Relaxed surfaces of Ta4Fe6O19 (P-31m)

Miller indices refer to the conventional cell with roughly a = 5.6 Å, c = 15.6 Å. A slab's termination, or an adsorbate's site, needn't be the most stable one. Unless it was free, the lattice is the bulk crystal's, which may come from another functional.

A (0001) slab (12 Fe, 38 O and 8 Ta atoms), relaxed in r2SCAN with the first 20 atoms held:
58
Lattice="5.6071 0 0 0 9.7416 0 0 0 28.7324" pbc="T T F"
Fe 1.923 0 11.768
O 2.885 1.625 11.766
Fe 4.714 1.633 11.821
O 0.081 3.246 11.766
Fe 1.91 3.238 11.821
Fe 4.727 4.871 11.768
O 0.081 6.496 11.766
Fe 1.91 6.504 11.821
O 2.885 8.117 11.766
Fe 4.714 8.109 11.821
O 1.75 0 13.687
O 4.851 1.454 13.726
O 2.047 3.416 13.726
O 4.553 4.871 13.687
O 2.047 6.325 13.726
O 4.851 8.287 13.726
Ta 0.089 0 14.449
Ta 2.892 4.871 14.449
O 0.124 0 16.362
O 2.927 4.871 16.362
O 3.415 0 7.683
O 1.33 2.063 7.713
O 4.133 2.808 7.713
O 0.611 4.871 7.683
O 4.133 6.934 7.713
O 1.33 7.678 7.713
Ta 2.937 1.599 8.65
Ta 0.134 3.271 8.65
Ta 0.134 6.47 8.65
Ta 2.937 8.142 8.65
O 2.358 0 9.837
O 5.161 4.871 9.837
O 4.59 1.954 9.899
O 1.786 2.916 9.899
O 1.786 6.825 9.899
O 4.59 7.787 9.899
O 0.052 0 11.587
O 2.856 4.871 11.587
Ta 0.1 0 18.245
Ta 2.904 4.871 18.245
O 3.999 0 18.945
O 1.196 4.871 18.945
O 0.93 1.474 18.971
O 3.734 3.397 18.971
O 3.734 6.345 18.971
O 0.93 8.267 18.971
Fe 3.796 0 20.808
Fe 0.992 4.871 20.808
Fe 1.05 1.636 20.854
Fe 3.854 3.235 20.854
Fe 3.854 6.507 20.854
Fe 1.05 8.106 20.854
O 0.087 0 21.31
O 2.873 1.646 21.295
O 0.069 3.224 21.295
O 2.891 4.871 21.31
O 0.069 6.517 21.295
O 2.873 8.095 21.295

A (10-10) slab (24 Fe, 76 O and 16 Ta atoms), relaxed in r2SCAN with the first 58 atoms held:
116
Lattice="5.6071 0 0 -0.0825 15.6142 0 0 0 33.5853" pbc="T T F"
O 3.973 1.105 12.321
O 1.551 14.509 12.321
Ta 0 0 12.729
O 0.001 3.211 12.732
Fe 3.779 3.266 12.724
Fe 1.745 12.348 12.724
O 5.523 12.404 12.732
O 3.642 5.171 12.903
O 1.882 10.443 12.903
O 0.464 1.103 14.357
O 2.811 2.887 14.357
Fe 0.963 3.213 14.357
O 1.136 5.132 14.357
Ta 2.797 5.894 14.357
O 2.762 7.807 14.357
Ta 2.727 9.72 14.357
O 4.388 10.482 14.357
Fe 4.562 12.401 14.357
O 2.714 12.727 14.357
O 5.061 14.511 14.357
O 3.642 5.171 15.812
O 1.882 10.443 15.812
Ta 0 0 15.985
O 0.001 3.211 15.982
Fe 3.779 3.266 15.99
Fe 1.745 12.348 15.99
O 5.523 12.404 15.982
O 3.973 1.105 16.394
O 1.551 14.509 16.394
O 1.17 1.105 17.192
O 4.355 14.509 17.192
Ta 2.804 0 17.6
O 2.805 3.211 17.603
Fe 0.976 3.266 17.595
Fe 4.549 12.348 17.595
O 2.72 12.404 17.603
O 0.839 5.171 17.774
O 4.686 10.443 17.774
O 3.267 1.103 19.228
O 0.007 2.887 19.228
Fe 3.767 3.213 19.228
O 3.94 5.132 19.228
Ta -0.006 5.894 19.228
O -0.041 7.807 19.228
Ta 5.531 9.72 19.228
O 1.585 10.482 19.228
Fe 1.758 12.401 19.228
O 5.517 12.727 19.228
O 2.258 14.511 19.228
O 0.839 5.171 20.682
O 4.686 10.443 20.682
Ta 2.804 0 20.856
O 2.805 3.211 20.853
Fe 0.976 3.266 20.861
Fe 4.549 12.348 20.861
O 2.72 12.404 20.853
O 1.17 1.105 21.264
O 4.355 14.509 21.264
O 1.29 1.003 7.27
O 3.874 14.682 7.367
O 0.919 4.728 7.636
O 4.798 10.849 7.676
Fe 1.273 2.852 7.783
O 3.108 2.496 7.924
Fe 4.265 12.762 7.89
Ta 2.842 0.325 8.138
O 2.543 12.481 8.051
O 5.445 7.712 8.801
O 4.059 4.95 9.046
Ta 0.075 5.763 8.962
Ta 5.335 9.685 9.019
O 1.423 10.267 9.321
O 0.269 2.768 9.449
Fe 4.012 3.048 9.47
Fe 1.563 12.172 9.472
O 5.388 12.802 9.501
O 1.985 14.874 9.515
O 3.738 1.022 9.74
O 0.83 5.223 10.54
O 4.53 10.348 10.535
O 2.894 3.287 11.036
O 2.636 12.382 11.038
Fe 1.058 3.352 11.101
Fe 4.483 12.223 11.091
Ta 2.734 15.592 11.206
O 1.223 1.149 11.622
O 4.315 14.458 11.617
O 4.013 1.156 21.969
O 1.498 14.465 21.963
Ta 5.594 0.022 22.38
O 0.085 3.232 22.547
Fe 3.845 3.391 22.494
Fe 1.663 12.262 22.485
O 5.434 12.328 22.55
O 1.891 10.391 23.045
O 3.798 5.266 23.051
O 4.59 14.592 23.845
O 0.736 0.74 24.07
O 2.94 2.812 24.084
Fe 1.158 3.442 24.114
Fe 4.316 12.566 24.115
O 2.453 12.847 24.136
O 1.298 5.348 24.264
O 4.269 10.664 24.54
Ta 2.993 5.93 24.566
Ta 2.646 9.851 24.624
O 2.884 7.902 24.784
Ta 5.486 15.289 25.448
O 0.178 3.133 25.534
Fe 4.063 2.853 25.696
O 5.22 13.119 25.661
Fe 1.448 12.762 25.802
O 3.531 4.765 25.909
O 1.802 10.886 25.95
O 4.454 0.932 26.218
O 1.431 14.611 26.315

A (10-11) slab (36 Fe, 114 O and 24 Ta atoms), relaxed in r2SCAN with the first 82 atoms held:
174
Lattice="11.24 0 0 2.7559 16.3318 0 0 0 30.0979" pbc="T T F"
Fe 3.703 8.926 11.798
Fe 9.323 8.926 11.798
O 5.601 9.296 11.886
O 11.221 9.296 11.886
O 2.792 15.602 12.118
O 8.412 15.602 12.118
Fe 4.676 15.667 12.096
Fe 10.296 15.667 12.096
O 3.256 11.002 12.4
O 8.876 11.002 12.4
O 6.447 6.688 12.599
O 12.067 6.688 12.599
O 2.007 1.096 12.853
O 7.627 1.096 12.853
O 2.333 13.114 13.052
O 7.953 13.114 13.052
O 2.797 8.513 13.334
O 8.417 8.513 13.334
Fe 6.533 8.449 13.356
Fe 12.153 8.449 13.356
O 5.608 14.819 13.566
O 11.228 14.819 13.566
Fe 7.507 15.189 13.654
Fe 13.127 15.189 13.654
O 4.528 0.67 14.241
O 10.148 0.67 14.241
O 6.786 10.406 14.342
O 12.406 10.406 14.342
Ta 2.795 11.583 14.273
Ta 8.415 11.583 14.273
Ta 2.846 1.36 14.459
Ta 8.466 1.36 14.459
O 3.639 6.15 14.486
O 9.259 6.15 14.486
Fe 3.726 8.028 14.905
O 5.614 8.038 14.884
Fe 9.346 8.028 14.905
O 11.234 8.038 14.884
O 2.828 3.179 15.049
O 8.448 3.179 15.049
O 4.437 12.518 14.988
O 10.057 12.518 14.988
O 3.975 10.173 15.11
O 9.595 10.173 15.11
O 2.799 14.653 15.214
Fe 4.687 14.662 15.193
O 8.419 14.653 15.214
Fe 10.306 14.662 15.193
O 2.017 0.209 15.612
O 7.637 0.209 15.612
Ta 2.811 4.999 15.639
Ta 8.431 4.999 15.639
Ta 5.617 11.107 15.825
Ta 11.237 11.107 15.825
O 7.246 12.284 15.755
O 12.866 12.284 15.755
O 1.129 5.689 15.857
O 6.749 5.689 15.857
Fe 6.526 7.501 16.444
Fe 12.146 7.501 16.444
O 2.804 7.871 16.532
O 8.424 7.871 16.532
Fe 7.499 14.242 16.742
Fe 13.119 14.242 16.742
O 5.615 14.178 16.764
O 11.235 14.178 16.764
O 6.079 9.577 17.046
O 11.699 9.577 17.046
O 3.65 5.263 17.245
O 9.27 5.263 17.245
O 7.586 16.003 17.499
O 13.206 16.003 17.499
O 5.156 11.689 17.698
O 10.776 11.689 17.698
Fe 3.736 7.024 18.002
Fe 9.356 7.024 18.002
O 5.62 7.088 17.98
O 11.24 7.088 17.98
O 2.811 13.395 18.212
O 8.431 13.395 18.212
Fe 4.71 13.765 18.3
Fe 10.33 13.765 18.3
O 2.943 0.431 7.378
O 8.563 0.432 7.378
Fe 4.592 0.908 7.655
Fe 10.212 0.908 7.655
O 5.055 2.64 7.986
O 10.676 2.64 7.986
O 5.081 14.291 8.536
O 10.701 14.291 8.536
O 2.744 16.12 8.772
O 8.364 16.12 8.772
Fe 4.713 16.272 8.804
Fe 10.333 16.272 8.804
O 1.789 1.897 9.436
O 7.408 1.897 9.436
Ta 5.846 2.784 9.69
Ta 11.466 2.783 9.69
O 6.238 7.722 9.748
O 11.858 7.722 9.748
O 4.026 11.93 9.767
O 9.646 11.93 9.767
Ta 5.49 13.231 9.954
Ta 11.11 13.231 9.954
O 5.841 4.598 10.331
O 11.461 4.598 10.331
O 2.766 9.447 10.314
O 8.386 9.447 10.314
Fe 6.588 9.512 10.308
Fe 12.208 9.512 10.308
O 6.713 11.577 10.316
O 12.333 11.577 10.316
O 7.314 13.926 10.425
O 12.934 13.926 10.425
O 5.609 15.932 10.516
O 11.229 15.932 10.516
Fe 7.519 16.003 10.503
Fe 13.139 16.003 10.503
O 4.853 1.618 10.683
O 10.473 1.618 10.683
Ta 5.648 6.445 10.956
Ta 11.268 6.445 10.956
Ta 2.768 12.369 11.129
Ta 8.388 12.369 11.129
O 3.952 7.008 11.25
O 9.572 7.008 11.25
O 4.391 13.704 11.402
O 10.011 13.704 11.401
O 4.021 8.987 18.696
O 9.641 8.987 18.696
O 4.46 15.683 18.848
O 10.08 15.683 18.848
Ta 5.645 10.321 18.969
Ta 11.265 10.321 18.969
Ta 2.764 16.246 19.142
Ta 8.384 16.246 19.142
O 0.803 4.741 19.415
O 6.423 4.741 19.415
Fe 6.513 6.687 19.595
Fe 12.133 6.687 19.595
O 2.804 6.758 19.582
O 8.424 6.759 19.582
O 6.718 8.765 19.673
O 12.338 8.765 19.673
O 5.435 1.761 19.767
O 11.055 1.761 19.767
O 7.319 11.114 19.782
O 12.939 11.114 19.782
O 5.646 13.244 19.784
Fe 7.444 13.178 19.79
O 11.266 13.244 19.784
Fe 13.064 13.179 19.79
Ta 2.922 9.46 20.144
Ta 8.542 9.46 20.144
O 4.386 10.761 20.331
O 10.006 10.761 20.331
O 13.414 14.969 20.35
Ta 5.43 3.575 20.408
Ta 11.05 3.575 20.408
O 7.794 14.969 20.35
O 3.868 4.462 20.662
O 9.488 4.462 20.662
Fe 3.699 6.419 21.294
Fe 9.319 6.419 21.294
O 5.668 6.571 21.326
O 11.288 6.571 21.326
O 3.331 8.4 21.561
O 8.951 8.4 21.561
O 6.221 3.719 22.112
O 11.841 3.719 22.112
Fe 1.065 5.45 22.443
Fe 6.685 5.45 22.443
O 2.713 5.927 22.72
O 8.333 5.927 22.72

A (2-1-14) slab (36 Fe, 114 O and 24 Ta atoms), relaxed in r2SCAN with the first 98 atoms held:
174
Lattice="9.7416 0 0 0 19.176 0 0 0 30.8077" pbc="T T F"
O 0 13.126 11.717
O 4.871 1.584 11.751
O 1.454 7.968 11.944
O 8.287 7.968 11.944
O 1.454 1.443 12.016
O 8.287 1.443 12.016
O 4.871 4.706 11.98
Ta 1.628 14.294 11.98
Ta 8.114 14.294 11.98
O 4.871 7.828 12.208
O 0 15.461 12.243
O 2.834 12.715 12.291
O 6.907 12.715 12.291
O 3.246 10.051 12.4
O 6.496 10.051 12.4
O 0 10.311 12.593
Ta 0 1.541 13.124
Ta 4.871 6.243 13.118
Fe 0 17.469 13.061
Fe 3.238 17.519 13.081
Fe 6.504 17.519 13.081
Fe 1.633 9.44 13.161
Fe 8.109 9.44 13.161
Fe 4.871 9.491 13.181
O 4.871 16.648 13.649
O 1.625 16.909 13.842
O 8.117 16.909 13.842
O 4.871 11.499 13.999
O 2.036 14.245 13.951
O 7.705 14.245 13.951
O 0 19.132 14.034
O 3.416 6.341 14.226
O 6.325 6.341 14.226
O 0 3.078 14.262
Ta 3.243 12.666 14.262
Ta 6.499 12.666 14.262
O 3.416 18.991 14.298
O 6.325 18.991 14.298
O 0 6.2 14.491
O 4.871 13.833 14.525
O 2.036 11.087 14.573
O 7.705 11.087 14.573
O 1.625 8.424 14.683
O 8.117 8.424 14.683
O 4.871 8.684 14.876
Fe 4.871 15.842 15.344
Ta 0 4.615 15.401
Fe 3.238 7.813 15.444
Fe 6.504 7.813 15.444
Fe 1.633 15.892 15.364
Fe 8.109 15.892 15.364
Ta 4.871 19.089 15.406
Fe 0 7.863 15.464
O 0 15.021 15.932
O 3.246 15.281 16.125
O 6.496 15.281 16.125
O 2.834 12.617 16.234
O 6.907 12.617 16.234
O 0 9.871 16.282
O 4.871 17.505 16.317
O 4.871 1.451 16.545
O 1.454 4.714 16.509
O 8.287 4.714 16.509
Ta 1.628 11.039 16.545
Ta 8.114 11.039 16.545
O 1.454 17.364 16.581
O 8.287 17.364 16.581
O 4.871 4.573 16.774
O 0 12.206 16.808
O 2.834 9.46 16.856
O 6.907 9.46 16.856
O 3.246 6.796 16.965
O 6.496 6.796 16.965
O 0 7.056 17.158
Fe 0 14.214 17.627
Fe 3.238 14.264 17.647
Fe 6.504 14.264 17.647
Ta 4.871 2.988 17.684
Fe 1.633 6.185 17.727
Fe 4.871 6.236 17.747
Fe 8.109 6.185 17.727
Ta 0 17.462 17.689
O 4.871 13.394 18.215
O 1.625 13.654 18.408
O 8.117 13.654 18.408
O 2.036 10.99 18.517
O 7.705 10.99 18.517
O 4.871 8.244 18.565
O 0 15.877 18.599
O 3.416 3.086 18.792
O 6.325 3.086 18.792
Ta 3.243 9.411 18.828
Ta 6.499 9.411 18.828
O 0 18.999 18.828
O 3.416 15.736 18.864
O 6.325 15.736 18.864
O 0 2.945 19.057
O 4.871 10.579 19.091
O 1.423 4.427 7.676
O 8.318 4.427 7.676
Ta 0 4.734 8.699
Fe 3.11 1.535 8.983
Fe 6.632 1.535 8.983
O 4.871 14.978 9.03
O 4.871 0.686 9.133
O 2.302 17.104 9.156
O 7.439 17.104 9.156
O 1.439 0.782 9.312
O 8.303 0.782 9.312
O 0 6.471 9.61
O 3.411 3.181 9.745
O 6.33 3.181 9.745
O 0 9.501 9.903
Ta 3.336 15.789 9.907
Ta 6.406 15.789 9.907
O 0 3.425 10.091
O 2.152 14.287 10.114
O 7.589 14.287 10.114
O 1.643 11.427 10.203
O 8.099 11.427 10.203
Fe 0 1.685 10.348
O 4.871 11.508 10.281
Fe 1.665 18.461 10.345
Fe 8.076 18.461 10.345
O 4.871 16.945 10.494
Ta 0 7.904 10.827
Fe 0 11.138 10.752
Ta 4.871 3.188 10.87
Fe 4.871 19.045 10.864
Fe 3.244 11.27 11.016
Fe 6.498 11.27 11.016
O 0 18.055 11.222
O 3.127 18.526 11.521
O 6.614 18.526 11.521
O 2.882 15.847 11.82
O 6.859 15.847 11.82
O 1.989 7.858 18.987
O 7.753 7.858 18.987
O 1.743 5.178 19.287
O 7.998 5.178 19.287
O 4.871 5.65 19.585
Fe 1.627 12.435 19.792
Fe 8.115 12.435 19.792
Ta 0 1.341 19.938
Fe 0 4.66 19.944
Ta 4.871 15.801 19.981
Fe 4.871 12.567 20.055
O 0 6.76 20.314
Fe 4.871 2.844 20.459
Fe 3.205 5.244 20.463
Fe 6.536 5.244 20.463
O 0 12.197 20.526
O 3.228 12.278 20.605
O 6.513 12.278 20.605
O 4.871 1.104 20.717
O 2.719 9.418 20.694
O 7.023 9.418 20.694
Ta 1.535 7.916 20.901
Ta 8.207 7.916 20.901
O 4.871 14.203 20.905
O 1.46 1.348 21.063
O 8.282 1.348 21.063
O 4.871 17.234 21.198
O 3.432 3.747 21.496
O 6.309 3.747 21.496
O 0 3.843 21.675
O 2.569 6.601 21.652
O 7.173 6.601 21.652
Fe 1.761 2.994 21.824
Fe 7.981 2.994 21.824
O 0 8.727 21.778
Ta 4.871 18.971 22.108
O 3.448 0.102 23.132
O 6.294 0.102 23.132
